Relaxed structures: RbScSe2

In RbScSe2, every Sc atom was replaced by Y or Bi. Each began in the structure of RbScSe2, and the atoms and the lattice relaxed within its symmetry.

RbScSe2 (R-3m), relaxed in r2SCAN (VASP):
{"group": "R-3m", "cell": {"a": 4.024, "c": 23.666}, "sites": [["Rb", "3a", 0, 0, 0], ["Sc", "3b", 0, 0, 0.5], ["Se", "6c", 0, 0, 0.2289]]}

RbScSe2 (R-3m), relaxed in PBEsol (Quantum ESPRESSO):
{"group": "R-3m", "cell": {"a": 3.967, "c": 23.361}, "sites": [["Rb", "3a", 0, 0, 0], ["Sc", "3b", 0, 0, 0.5], ["Se", "6c", 0, 0, 0.2293]]}

RbScSe2 (R-3m), relaxed in WC (GPAW):
{"group": "R-3m", "cell": {"a": 3.973, "c": 23.408}, "sites": [["Rb", "3a", 0, 0, 0], ["Sc", "3b", 0, 0, 0.5], ["Se", "6c", 0, 0, 0.2293]]}

RbYSe2 (R-3m), relaxed in r2SCAN (VASP):
{"group": "R-3m", "cell": {"a": 4.225, "c": 23.848}, "sites": [["Rb", "3a", 0, 0, 0], ["Se", "6c", 0, 0, 0.232], ["Y", "3b", 0, 0, 0.5]]}

RbYSe2 (R-3m), relaxed in WC (GPAW):
{"group": "R-3m", "cell": {"a": 4.169, "c": 23.595}, "sites": [["Rb", "3a", 0, 0, 0], ["Se", "6c", 0, 0, 0.2324], ["Y", "3b", 0, 0, 0.5]]}

RbBiSe2 (R-3m), relaxed in r2SCAN (VASP):
{"group": "R-3m", "cell": {"a": 4.316, "c": 24.047}, "sites": [["Bi", "3b", 0, 0, 0.5], ["Rb", "3a", 0, 0, 0], ["Se", "6c", 0, 0, 0.2346]]}

RbBiSe2 (R-3m), relaxed in WC (GPAW):
{"group": "R-3m", "cell": {"a": 4.273, "c": 23.822}, "sites": [["Bi", "3b", 0, 0, 0.5], ["Rb", "3a", 0, 0, 0], ["Se", "6c", 0, 0, 0.2351]]}

RbYSe2 (R-3m), held on the lattice of RbScSe2, relaxed in r2SCAN (VASP):
{"group": "R-3m", "cell": {"a": 4.025, "c": 23.666}, "sites": [["Rb", "3a", 0, 0, 0], ["Se", "6c", 0, 0, 0.2344], ["Y", "3b", 0, 0, 0.5]]}

RbYSe2 (R-3m), held on the lattice of RbScSe2, relaxed in PBEsol (Quantum ESPRESSO):
{"group": "R-3m", "cell": {"a": 3.967, "c": 23.361}, "sites": [["Rb", "3a", 0, 0, 0], ["Se", "6c", 0, 0, 0.2351], ["Y", "3b", 0, 0, 0.5]]}

RbYSe2 (R-3m), held on the lattice of RbScSe2, relaxed in WC (GPAW):
{"group": "R-3m", "cell": {"a": 3.973, "c": 23.409}, "sites": [["Rb", "3a", 0, 0, 0], ["Se", "6c", 0, 0, 0.235], ["Y", "3b", 0, 0, 0.5]]}
